Relaxed structures from a DFT study of AlMe2Cl adsorbed on fluorinated rutile GeO2(110), with 5.6 terminal F and 5.6 bridging F per nm²

They can include metastable forms and reference structures, such as a clean host or a free molecule. Learned potentials proposed many of the starting structures, and made any amorphous part.

A slab (AlC2ClF24Ge48H6O84), relaxed in r2SCAN+rVV10 with the first 78 atoms held:
166
Lattice="10.6193 0 0 3.3333 10.0826 0 0 0 34" pbc="T T F"
F 0.001 0 5
F 2.326 1.68 5
F 4.652 3.361 5
F 6.977 5.042 5
F 9.302 6.722 5
F 11.627 8.402 5
F 6.473 0.841 5.663
F 8.798 2.521 5.663
F 11.123 4.201 5.662
F 2.83 5.882 5.662
F 5.155 7.562 5.662
F 7.481 9.243 5.663
Ge 0 0.001 6.717
Ge 2.326 1.681 6.717
Ge 4.651 3.361 6.717
Ge 6.977 5.042 6.717
Ge 9.302 6.722 6.717
Ge 11.627 8.403 6.717
O 8.725 0.173 6.83
O 4.22 1.508 6.831
O 11.05 1.853 6.83
O 6.546 3.189 6.831
O 2.756 3.534 6.83
O 8.871 4.869 6.831
O 5.082 5.214 6.83
O 11.197 6.55 6.83
O 7.407 6.895 6.83
O 2.903 8.23 6.83
O 9.733 8.575 6.83
O 5.228 9.91 6.83
Ge 5.31 0.001 6.934
Ge 7.635 1.681 6.933
Ge 9.961 3.361 6.933
Ge 1.667 5.042 6.933
Ge 3.992 6.722 6.933
Ge 6.318 8.403 6.933
O 6.473 0.841 8.081
O 8.798 2.521 8.082
O 11.123 4.201 8.081
O 2.829 5.882 8.081
O 5.155 7.562 8.081
O 7.48 9.243 8.081
O 0.001 0 8.687
O 2.326 1.681 8.687
O 4.651 3.361 8.687
O 6.977 5.042 8.687
O 9.302 6.722 8.687
O 11.628 8.402 8.687
Ge 1.163 0.841 9.883
Ge 3.489 2.521 9.883
Ge 5.814 4.201 9.883
Ge 8.139 5.882 9.883
Ge 10.465 7.562 9.883
Ge 12.79 9.243 9.883
O 8.341 0.704 9.957
Ge 6.473 0.841 10.008
O 4.604 0.977 9.957
O 10.666 2.385 9.957
Ge 8.798 2.521 10.009
O 6.93 2.657 9.957
O 2.373 4.065 9.957
Ge 11.123 4.201 10.009
O 9.255 4.338 9.958
O 4.698 5.745 9.957
Ge 2.83 5.882 10.008
O 11.581 6.018 9.957
O 7.023 7.426 9.957
Ge 5.155 7.562 10.008
O 3.287 7.699 9.958
O 9.349 9.106 9.957
Ge 7.481 9.243 10.008
O 5.612 9.379 9.957
O 0 0.001 11.112
O 2.326 1.681 11.112
O 4.651 3.361 11.112
O 6.976 5.042 11.112
O 9.302 6.722 11.112
O 11.627 8.403 11.112
O 6.473 0.841 11.889
O 8.797 2.521 11.89
O 11.12 4.198 11.888
O 2.83 5.881 11.885
O 5.16 7.564 11.888
O 7.482 9.243 11.889
Ge 0 -0.001 12.989
O 8.752 0.136 13.046
O 4.193 1.546 13.047
Ge 2.325 1.681 12.986
O 11.076 1.816 13.049
O 6.518 3.226 13.047
Ge 4.651 3.361 12.985
O 2.782 3.5 13.044
O 8.845 4.905 13.048
Ge 6.976 5.042 12.987
O 5.106 5.18 13.043
O 11.173 6.584 13.043
Ge 9.303 6.722 12.986
O 7.434 6.859 13.048
O 2.878 8.263 13.041
Ge 11.628 8.403 12.987
O 9.761 8.538 13.048
O 5.202 9.946 13.048
Ge 5.311 0.001 13.115
Ge 7.635 1.68 13.116
Ge 9.958 3.359 13.118
Ge 12.281 5.038 13.1
Ge 3.996 6.725 13.098
Ge 6.322 8.405 13.116
O 6.473 0.842 14.315
O 8.797 2.521 14.318
O 11.127 4.205 14.316
O 2.83 5.883 14.301
O 5.15 7.559 14.316
O 7.481 9.244 14.315
O 2.322 1.689 14.921
O 4.648 3.367 14.922
O 6.968 5.046 14.923
O 9.313 6.716 14.921
O 11.637 8.397 14.922
O 3.334 10.069 14.924
Ge 1.161 0.839 16.066
Ge 3.493 2.515 16.065
Ge 5.817 4.195 16.071
Ge 8.141 5.882 16.065
Ge 10.463 7.57 16.065
Ge 12.786 9.246 16.083
O 8.367 0.669 16.177
O 4.578 1.012 16.17
O 10.693 2.35 16.172
O 6.904 2.693 16.174
O 2.407 4.043 16.191
O 9.23 4.375 16.175
O 4.706 5.705 16.2
Ge 2.829 5.881 16.211
O 11.572 6.056 16.193
O 7.053 7.389 16.166
O 3.253 7.717 16.206
O 9.373 9.072 16.167
O 5.587 9.415 16.17
Ge 6.473 0.84 16.283
Ge 8.798 2.52 16.285
Ge 11.12 4.198 16.274
Ge 5.161 7.566 16.267
Ge 7.482 9.244 16.281
F 0.006 0.004 17.339
F 2.328 1.688 17.339
F 4.65 3.355 17.346
F 6.972 5.044 17.343
F 9.309 6.723 17.339
F 11.61 8.401 17.339
F 6.466 0.843 18
F 8.801 2.527 18.002
F 11.136 4.205 17.996
F 2.808 5.85 18.04
F 5.17 7.553 17.988
F 7.48 9.238 17.998
H 5.589 5.923 19.701
H 4.828 4.319 19.912
Al 3.058 6.156 19.901
Cl 2.808 8.279 19.984
C 4.82 5.364 20.236
H 11.197 5.632 20.342
H 1.561 4.157 20.54
C 12.136 5.23 20.724
H 5.058 5.381 21.302
H 12.202 5.422 21.798

A slab (AlC2ClF24Ge48H6O84), relaxed in r2SCAN+rVV10 with the first 78 atoms held:
166
Lattice="10.6193 0 0 3.3333 10.0826 0 0 0 34" pbc="T T F"
F 0.001 0 5
F 2.326 1.68 5
F 4.652 3.361 5
F 6.977 5.042 5
F 9.302 6.722 5
F 11.627 8.402 5
F 6.473 0.841 5.663
F 8.798 2.521 5.663
F 11.123 4.201 5.662
F 2.83 5.882 5.662
F 5.155 7.562 5.662
F 7.481 9.243 5.663
Ge 0 0.001 6.717
Ge 2.326 1.681 6.717
Ge 4.651 3.361 6.717
Ge 6.977 5.042 6.717
Ge 9.302 6.722 6.717
Ge 11.627 8.403 6.717
O 8.725 0.173 6.83
O 4.22 1.508 6.831
O 11.05 1.853 6.83
O 6.546 3.189 6.831
O 2.756 3.534 6.83
O 8.871 4.869 6.831
O 5.082 5.214 6.83
O 11.197 6.55 6.83
O 7.407 6.895 6.83
O 2.903 8.23 6.83
O 9.733 8.575 6.83
O 5.228 9.91 6.83
Ge 5.31 0.001 6.934
Ge 7.635 1.681 6.933
Ge 9.961 3.361 6.933
Ge 1.667 5.042 6.933
Ge 3.992 6.722 6.933
Ge 6.318 8.403 6.933
O 6.473 0.841 8.081
O 8.798 2.521 8.082
O 11.123 4.201 8.081
O 2.829 5.882 8.081
O 5.155 7.562 8.081
O 7.48 9.243 8.081
O 0.001 0 8.687
O 2.326 1.681 8.687
O 4.651 3.361 8.687
O 6.977 5.042 8.687
O 9.302 6.722 8.687
O 11.628 8.402 8.687
Ge 1.163 0.841 9.883
Ge 3.489 2.521 9.883
Ge 5.814 4.201 9.883
Ge 8.139 5.882 9.883
Ge 10.465 7.562 9.883
Ge 12.79 9.243 9.883
O 8.341 0.704 9.957
Ge 6.473 0.841 10.008
O 4.604 0.977 9.957
O 10.666 2.385 9.957
Ge 8.798 2.521 10.009
O 6.93 2.657 9.957
O 2.373 4.065 9.957
Ge 11.123 4.201 10.009
O 9.255 4.338 9.958
O 4.698 5.745 9.957
Ge 2.83 5.882 10.008
O 11.581 6.018 9.957
O 7.023 7.426 9.957
Ge 5.155 7.562 10.008
O 3.287 7.699 9.958
O 9.349 9.106 9.957
Ge 7.481 9.243 10.008
O 5.612 9.379 9.957
O 0 0.001 11.112
O 2.326 1.681 11.112
O 4.651 3.361 11.112
O 6.976 5.042 11.112
O 9.302 6.722 11.112
O 11.627 8.403 11.112
O 6.472 0.84 11.89
O 8.794 2.518 11.888
O 11.123 4.201 11.885
O 2.833 5.885 11.888
O 5.156 7.563 11.889
O 7.481 9.242 11.889
Ge 0.001 0.001 12.986
O 8.751 0.136 13.048
O 4.193 1.545 13.046
Ge 2.327 1.681 12.987
O 11.076 1.82 13.043
O 6.519 3.224 13.049
Ge 4.65 3.361 12.989
O 2.781 3.5 13.041
O 8.847 4.903 13.044
Ge 6.977 5.041 12.986
O 5.108 5.178 13.048
O 11.172 6.583 13.043
Ge 9.302 6.722 12.985
O 7.435 6.857 13.047
O 2.877 8.266 13.048
Ge 11.627 8.402 12.987
O 9.76 8.537 13.047
O 5.202 9.948 13.047
Ge 5.309 0 13.115
Ge 7.632 1.678 13.118
Ge 9.956 3.357 13.1
Ge 1.671 5.044 13.098
Ge 3.996 6.725 13.116
Ge 6.319 8.403 13.115
O 6.472 0.84 14.318
O 8.803 2.523 14.317
O 11.125 4.201 14.301
O 2.825 5.878 14.316
O 5.156 7.562 14.315
O 7.482 9.243 14.315
O 10.617 0.012 14.921
O 2.324 1.691 14.922
O 4.639 3.365 14.924
O 6.983 5.035 14.921
O 9.307 6.716 14.922
O 11.63 8.393 14.923
Ge 1.17 0.836 16.065
Ge 3.491 2.516 16.083
Ge 5.812 4.199 16.067
Ge 8.135 5.887 16.065
Ge 10.46 7.567 16.07
Ge 12.791 9.243 16.066
O 8.369 0.668 16.175
O 4.579 1.012 16.177
O 10.7 2.365 16.194
O 6.906 2.693 16.172
O 2.38 4.027 16.206
Ge 11.123 4.201 16.212
O 9.246 4.377 16.192
O 4.724 5.71 16.17
O 11.545 6.039 16.199
O 7.049 7.389 16.17
O 3.261 7.737 16.167
O 9.375 9.07 16.174
O 5.588 9.412 16.167
Ge 6.472 0.84 16.285
Ge 8.794 2.518 16.275
Ge 2.836 5.886 16.266
Ge 5.157 7.563 16.281
Ge 7.48 9.242 16.283
F 0.003 0.006 17.339
F 2.319 1.663 17.339
F 4.657 3.366 17.339
F 6.985 5.041 17.339
F 9.296 6.722 17.346
F 11.629 8.396 17.342
F 6.48 0.84 18.002
F 8.805 2.531 17.996
F 11.089 4.194 18.04
F 2.825 5.897 17.987
F 5.151 7.562 17.998
F 7.481 9.235 18
H 10.377 6.647 19.811
H 12.157 6.806 19.814
Al 11.474 4.346 19.899
Cl 2.779 3.415 19.98
C 11.309 6.269 20.242
H 10.16 2.179 20.343
H 9.092 3.594 20.531
C 10.09 3.198 20.722
H 11.277 6.466 21.316
H 10.288 3.203 21.797

A slab (AlC2ClF24Ge48H6O84), relaxed in r2SCAN+rVV10 with the first 78 atoms held:
166
Lattice="10.6193 0 0 3.3333 10.0826 0 0 0 34" pbc="T T F"
F 0.001 0 5
F 2.326 1.68 5
F 4.652 3.361 5
F 6.977 5.042 5
F 9.302 6.722 5
F 11.627 8.402 5
F 6.473 0.841 5.663
F 8.798 2.521 5.663
F 11.123 4.201 5.662
F 2.83 5.882 5.662
F 5.155 7.562 5.662
F 7.481 9.243 5.663
Ge 0 0.001 6.717
Ge 2.326 1.681 6.717
Ge 4.651 3.361 6.717
Ge 6.977 5.042 6.717
Ge 9.302 6.722 6.717
Ge 11.627 8.403 6.717
O 8.725 0.173 6.83
O 4.22 1.508 6.831
O 11.05 1.853 6.83
O 6.546 3.189 6.831
O 2.756 3.534 6.83
O 8.871 4.869 6.831
O 5.082 5.214 6.83
O 11.197 6.55 6.83
O 7.407 6.895 6.83
O 2.903 8.23 6.83
O 9.733 8.575 6.83
O 5.228 9.91 6.83
Ge 5.31 0.001 6.934
Ge 7.635 1.681 6.933
Ge 9.961 3.361 6.933
Ge 1.667 5.042 6.933
Ge 3.992 6.722 6.933
Ge 6.318 8.403 6.933
O 6.473 0.841 8.081
O 8.798 2.521 8.082
O 11.123 4.201 8.081
O 2.829 5.882 8.081
O 5.155 7.562 8.081
O 7.48 9.243 8.081
O 0.001 0 8.687
O 2.326 1.681 8.687
O 4.651 3.361 8.687
O 6.977 5.042 8.687
O 9.302 6.722 8.687
O 11.628 8.402 8.687
Ge 1.163 0.841 9.883
Ge 3.489 2.521 9.883
Ge 5.814 4.201 9.883
Ge 8.139 5.882 9.883
Ge 10.465 7.562 9.883
Ge 12.79 9.243 9.883
O 8.341 0.704 9.957
Ge 6.473 0.841 10.008
O 4.604 0.977 9.957
O 10.666 2.385 9.957
Ge 8.798 2.521 10.009
O 6.93 2.657 9.957
O 2.373 4.065 9.957
Ge 11.123 4.201 10.009
O 9.255 4.338 9.958
O 4.698 5.745 9.957
Ge 2.83 5.882 10.008
O 11.581 6.018 9.957
O 7.023 7.426 9.957
Ge 5.155 7.562 10.008
O 3.287 7.699 9.958
O 9.349 9.106 9.957
Ge 7.481 9.243 10.008
O 5.612 9.379 9.957
O 0 0.001 11.112
O 2.326 1.681 11.112
O 4.651 3.361 11.112
O 6.976 5.042 11.112
O 9.302 6.722 11.112
O 11.627 8.403 11.112
O 6.469 0.837 11.888
O 8.799 2.52 11.885
O 11.128 4.204 11.888
O 2.83 5.882 11.89
O 5.155 7.562 11.889
O 7.48 9.242 11.889
Ge 0 0 12.985
O 8.75 0.139 13.043
O 4.195 1.544 13.048
Ge 2.326 1.681 12.986
O 11.075 1.819 13.044
O 6.522 3.222 13.041
Ge 4.652 3.361 12.989
O 2.784 3.498 13.049
O 8.846 4.902 13.043
Ge 6.976 5.041 12.987
O 5.109 5.177 13.046
O 11.171 6.586 13.048
Ge 9.302 6.721 12.986
O 7.434 6.856 13.048
O 2.876 8.268 13.046
Ge 11.627 8.403 12.986
O 9.759 8.538 13.048
O 5.201 9.948 13.047
Ge 7.631 1.678 13.098
Ge 9.966 3.365 13.1
Ge 1.671 5.044 13.118
Ge 3.993 6.722 13.115
Ge 6.317 8.401 13.115
Ge 8.639 10.08 13.116
O 6.478 0.844 14.316
O 8.797 2.521 14.3
O 11.119 4.199 14.316
O 2.83 5.883 14.318
O 5.154 7.562 14.315
O 7.479 9.243 14.314
O 10.615 0.005 14.922
O 2.32 1.687 14.921
O 4.664 3.356 14.924
O 6.979 5.031 14.922
O 9.305 6.71 14.921
O 11.626 8.411 14.922
Ge 1.168 0.834 16.065
Ge 3.491 2.522 16.067
Ge 5.812 4.206 16.083
Ge 8.133 5.886 16.065
Ge 10.464 7.561 16.066
Ge 12.796 9.237 16.07
O 8.377 0.683 16.199
O 4.579 1.012 16.17
O 10.677 2.345 16.191
Ge 8.799 2.521 16.211
O 6.923 2.695 16.206
O 2.397 4.029 16.172
O 9.222 4.356 16.194
O 4.724 5.71 16.177
O 11.553 6.053 16.175
O 7.049 7.392 16.167
O 3.261 7.734 16.174
O 9.375 9.067 16.166
O 5.587 9.415 16.17
Ge 6.467 0.836 16.267
Ge 11.128 4.203 16.275
Ge 2.831 5.882 16.285
Ge 5.156 7.562 16.283
Ge 7.479 9.241 16.281
F 0.007 -0.001 17.346
F 2.318 1.68 17.339
F 4.647 3.356 17.339
F 6.984 5.058 17.339
F 9.3 6.715 17.339
F 11.627 8.408 17.342
F 6.477 0.825 17.987
F 8.836 2.526 18.04
F 11.117 4.19 17.996
F 2.823 5.882 18.002
F 5.155 7.569 17.999
F 7.485 9.242 17.998
H 9.568 0.075 19.82
H 11.122 9.991 19.787
Al 8.46 2.37 19.899
Cl 6.538 3.304 19.988
C 8.626 0.446 20.235
H 9.777 4.534 20.354
H 10.844 3.116 20.527
C 9.848 3.512 20.725
H 8.638 0.242 21.308
H 9.654 3.499 21.8

A slab (AlC2ClF24Ge48H6O84), relaxed in r2SCAN+rVV10 with the first 78 atoms held:
166
Lattice="10.6193 0 0 3.3333 10.0826 0 0 0 34" pbc="T T F"
F 0.001 0 5
F 2.326 1.68 5
F 4.652 3.361 5
F 6.977 5.042 5
F 9.302 6.722 5
F 11.627 8.402 5
F 6.473 0.841 5.663
F 8.798 2.521 5.663
F 11.123 4.201 5.662
F 2.83 5.882 5.662
F 5.155 7.562 5.662
F 7.481 9.243 5.663
Ge 0 0.001 6.717
Ge 2.326 1.681 6.717
Ge 4.651 3.361 6.717
Ge 6.977 5.042 6.717
Ge 9.302 6.722 6.717
Ge 11.627 8.403 6.717
O 8.725 0.173 6.83
O 4.22 1.508 6.831
O 11.05 1.853 6.83
O 6.546 3.189 6.831
O 2.756 3.534 6.83
O 8.871 4.869 6.831
O 5.082 5.214 6.83
O 11.197 6.55 6.83
O 7.407 6.895 6.83
O 2.903 8.23 6.83
O 9.733 8.575 6.83
O 5.228 9.91 6.83
Ge 5.31 0.001 6.934
Ge 7.635 1.681 6.933
Ge 9.961 3.361 6.933
Ge 1.667 5.042 6.933
Ge 3.992 6.722 6.933
Ge 6.318 8.403 6.933
O 6.473 0.841 8.081
O 8.798 2.521 8.082
O 11.123 4.201 8.081
O 2.829 5.882 8.081
O 5.155 7.562 8.081
O 7.48 9.243 8.081
O 0.001 0 8.687
O 2.326 1.681 8.687
O 4.651 3.361 8.687
O 6.977 5.042 8.687
O 9.302 6.722 8.687
O 11.628 8.402 8.687
Ge 1.163 0.841 9.883
Ge 3.489 2.521 9.883
Ge 5.814 4.201 9.883
Ge 8.139 5.882 9.883
Ge 10.465 7.562 9.883
Ge 12.79 9.243 9.883
O 8.341 0.704 9.957
Ge 6.473 0.841 10.008
O 4.604 0.977 9.957
O 10.666 2.385 9.957
Ge 8.798 2.521 10.009
O 6.93 2.657 9.957
O 2.373 4.065 9.957
Ge 11.123 4.201 10.009
O 9.255 4.338 9.958
O 4.698 5.745 9.957
Ge 2.83 5.882 10.008
O 11.581 6.018 9.957
O 7.023 7.426 9.957
Ge 5.155 7.562 10.008
O 3.287 7.699 9.958
O 9.349 9.106 9.957
Ge 7.481 9.243 10.008
O 5.612 9.379 9.957
O 0 0.001 11.112
O 2.326 1.681 11.112
O 4.651 3.361 11.112
O 6.976 5.042 11.112
O 9.302 6.722 11.112
O 11.627 8.403 11.112
O 6.461 0.831 11.898
O 8.787 2.512 11.883
O 11.135 4.209 11.883
O 2.843 5.89 11.898
O 5.157 7.561 11.905
O 7.481 9.241 11.905
Ge 0.001 0 12.986
Ge 2.326 1.68 12.986
Ge 4.65 3.36 12.99
Ge 9.961 3.361 13.042
Ge 6.975 5.041 12.982
Ge 9.303 6.723 12.982
Ge 11.629 8.402 12.991
O 8.748 0.141 13.071
O 4.192 1.545 13.079
Ge 7.612 1.664 13.097
O 11.071 1.825 13.06
O 6.522 3.219 13.068
O 2.779 3.501 13.071
O 8.851 4.897 13.058
Ge 1.69 5.058 13.097
O 5.109 5.175 13.082
O 11.175 6.581 13.068
Ge 3.999 6.726 13.14
O 7.438 6.853 13.083
O 2.877 8.268 13.079
Ge 6.318 8.402 13.127
O 9.761 8.537 13.082
O 5.199 9.951 13.08
Ge 8.636 10.078 13.14
O 8.809 2.531 14.298
O 11.111 4.194 14.298
O 6.481 0.849 14.357
O 2.818 5.875 14.358
O 5.155 7.563 14.352
O 7.479 9.243 14.352
O 10.606 0.029 14.967
O 2.303 1.702 14.968
O 4.649 3.355 14.966
O 6.999 5.01 14.961
O 9.326 6.691 14.962
O 11.634 8.4 14.966
Ge 1.184 0.811 16.113
Ge 3.494 2.505 16.114
Ge 8.79 2.511 16.128
Ge 5.803 4.208 16.103
Ge 11.133 4.206 16.128
Ge 8.12 5.91 16.087
Ge 10.461 7.574 16.109
Ge 12.803 9.231 16.113
O 4.585 1.007 16.241
O 4.719 5.707 16.229
O 7.047 7.394 16.211
O 3.264 7.726 16.241
O 9.378 9.075 16.232
O 5.594 9.403 16.229
O 8.386 0.699 16.285
Ge 6.469 0.836 16.338
O 10.674 2.374 16.34
O 6.941 2.701 16.29
O 2.362 4.019 16.292
O 9.245 4.351 16.345
Ge 2.835 5.883 16.34
O 11.536 6.02 16.297
Ge 5.156 7.559 16.314
Ge 7.483 9.24 16.315
F 0.011 0 17.422
F 2.321 1.668 17.423
F 4.655 3.361 17.41
F 6.976 5.056 17.42
F 9.287 6.725 17.421
F 11.629 8.403 17.41
F 5.174 7.54 18.049
F 7.492 9.22 18.049
F 6.492 0.853 18.076
F 2.821 5.865 18.078
F 8.844 2.532 18.303
F 11.069 4.159 18.349
H 8.736 4.875 18.955
Al 9.964 3.313 19.292
H 6.501 4.664 20.045
C 8.621 4.994 20.049
H 8.575 6.083 20.11
H 7.408 3.214 20.459
C 7.375 4.298 20.581
H 9.534 4.779 20.644
Cl 10.634 2.263 20.933
H 7.25 4.514 21.641

A slab (AlC2ClF24Ge48H6O84), relaxed in r2SCAN+rVV10 with the first 78 atoms held:
166
Lattice="10.6193 0 0 3.3333 10.0826 0 0 0 34" pbc="T T F"
F 0.001 0 5
F 2.326 1.68 5
F 4.652 3.361 5
F 6.977 5.042 5
F 9.302 6.722 5
F 11.627 8.402 5
F 6.473 0.841 5.663
F 8.798 2.521 5.663
F 11.123 4.201 5.662
F 2.83 5.882 5.662
F 5.155 7.562 5.662
F 7.481 9.243 5.663
Ge 0 0.001 6.717
Ge 2.326 1.681 6.717
Ge 4.651 3.361 6.717
Ge 6.977 5.042 6.717
Ge 9.302 6.722 6.717
Ge 11.627 8.403 6.717
O 8.725 0.173 6.83
O 4.22 1.508 6.831
O 11.05 1.853 6.83
O 6.546 3.189 6.831
O 2.756 3.534 6.83
O 8.871 4.869 6.831
O 5.082 5.214 6.83
O 11.197 6.55 6.83
O 7.407 6.895 6.83
O 2.903 8.23 6.83
O 9.733 8.575 6.83
O 5.228 9.91 6.83
Ge 5.31 0.001 6.934
Ge 7.635 1.681 6.933
Ge 9.961 3.361 6.933
Ge 1.667 5.042 6.933
Ge 3.992 6.722 6.933
Ge 6.318 8.403 6.933
O 6.473 0.841 8.081
O 8.798 2.521 8.082
O 11.123 4.201 8.081
O 2.829 5.882 8.081
O 5.155 7.562 8.081
O 7.48 9.243 8.081
O 0.001 0 8.687
O 2.326 1.681 8.687
O 4.651 3.361 8.687
O 6.977 5.042 8.687
O 9.302 6.722 8.687
O 11.628 8.402 8.687
Ge 1.163 0.841 9.883
Ge 3.489 2.521 9.883
Ge 5.814 4.201 9.883
Ge 8.139 5.882 9.883
Ge 10.465 7.562 9.883
Ge 12.79 9.243 9.883
O 8.341 0.704 9.957
Ge 6.473 0.841 10.008
O 4.604 0.977 9.957
O 10.666 2.385 9.957
Ge 8.798 2.521 10.009
O 6.93 2.657 9.957
O 2.373 4.065 9.957
Ge 11.123 4.201 10.009
O 9.255 4.338 9.958
O 4.698 5.745 9.957
Ge 2.83 5.882 10.008
O 11.581 6.018 9.957
O 7.023 7.426 9.957
Ge 5.155 7.562 10.008
O 3.287 7.699 9.958
O 9.349 9.106 9.957
Ge 7.481 9.243 10.008
O 5.612 9.379 9.957
O 0 0.001 11.112
O 2.326 1.681 11.112
O 4.651 3.361 11.112
O 6.976 5.042 11.112
O 9.302 6.722 11.112
O 11.627 8.403 11.112
O 6.473 0.841 11.891
O 8.797 2.521 11.892
O 11.119 4.198 11.89
O 2.83 5.881 11.886
O 5.16 7.564 11.889
O 7.482 9.243 11.891
Ge 0 -0.001 12.988
O 8.752 0.135 13.049
O 4.193 1.546 13.05
Ge 2.325 1.681 12.986
O 6.518 3.226 13.049
Ge 4.651 3.361 12.984
O 2.781 3.5 13.046
Ge 6.976 5.042 12.986
O 5.106 5.18 13.046
O 11.173 6.584 13.044
Ge 9.303 6.722 12.985
O 2.878 8.263 13.043
Ge 11.628 8.403 12.986
O 5.202 9.946 13.05
Ge 5.311 0.001 13.116
Ge 7.635 1.68 13.117
O 11.076 1.817 13.052
Ge 9.957 3.358 13.119
O 8.845 4.905 13.05
Ge 12.28 5.037 13.098
Ge 3.997 6.726 13.096
O 7.434 6.859 13.051
Ge 6.322 8.405 13.117
O 9.761 8.537 13.05
O 6.473 0.841 14.318
O 8.797 2.521 14.321
O 11.128 4.205 14.32
O 2.83 5.883 14.3
O 5.149 7.559 14.319
O 7.48 9.244 14.318
O 2.322 1.689 14.924
O 4.647 3.367 14.924
O 6.969 5.046 14.925
O 9.313 6.715 14.924
O 11.637 8.396 14.924
O 3.335 10.069 14.927
Ge 1.161 0.839 16.068
Ge 3.493 2.514 16.067
Ge 5.818 4.194 16.07
Ge 8.141 5.882 16.067
Ge 10.463 7.571 16.067
Ge 12.786 9.246 16.083
O 8.366 0.669 16.18
O 4.578 1.012 16.175
O 10.694 2.351 16.178
O 6.904 2.693 16.178
O 2.408 4.045 16.198
O 9.231 4.376 16.181
O 4.706 5.704 16.202
Ge 2.83 5.881 16.201
O 11.575 6.056 16.202
O 7.051 7.388 16.173
O 3.253 7.715 16.211
O 9.373 9.072 16.172
O 5.586 9.413 16.178
Ge 6.473 0.84 16.284
Ge 8.798 2.519 16.286
Ge 11.12 4.198 16.276
Ge 5.161 7.566 16.267
Ge 7.482 9.243 16.282
F 0.005 0.002 17.343
F 2.329 1.688 17.344
F 6.97 5.044 17.346
F 9.309 6.722 17.343
F 11.611 8.402 17.344
F 4.651 3.356 17.35
F 6.466 0.843 18.002
F 8.8 2.527 18.005
F 11.138 4.206 18.001
F 2.821 5.85 18.047
F 5.162 7.546 17.992
F 7.479 9.237 18.002
H 5.625 6.021 19.798
H 4.914 4.377 19.865
Al 3.09 6.166 19.872
Cl 2.775 8.266 20.018
C 4.858 5.396 20.257
H 11.27 5.55 20.348
H 1.687 4.097 20.503
C 12.215 5.159 20.724
H 5.023 5.355 21.335
H 12.305 5.339 21.797

The free adsorbate (AlC2ClH6), relaxed in r2SCAN+rVV10:
10
AlC2ClH6
Al -0.008 0.586 -0.164
C 1.709 -0.307 -0.233
H 1.973 -0.727 0.742
H 2.52 0.352 -0.545
H 1.678 -1.152 -0.928
C -1.679 -0.228 0.381
H -1.568 -1.273 0.675
H -2.416 -0.183 -0.425
H -2.12 0.312 1.224
Cl -0.089 2.619 -0.727
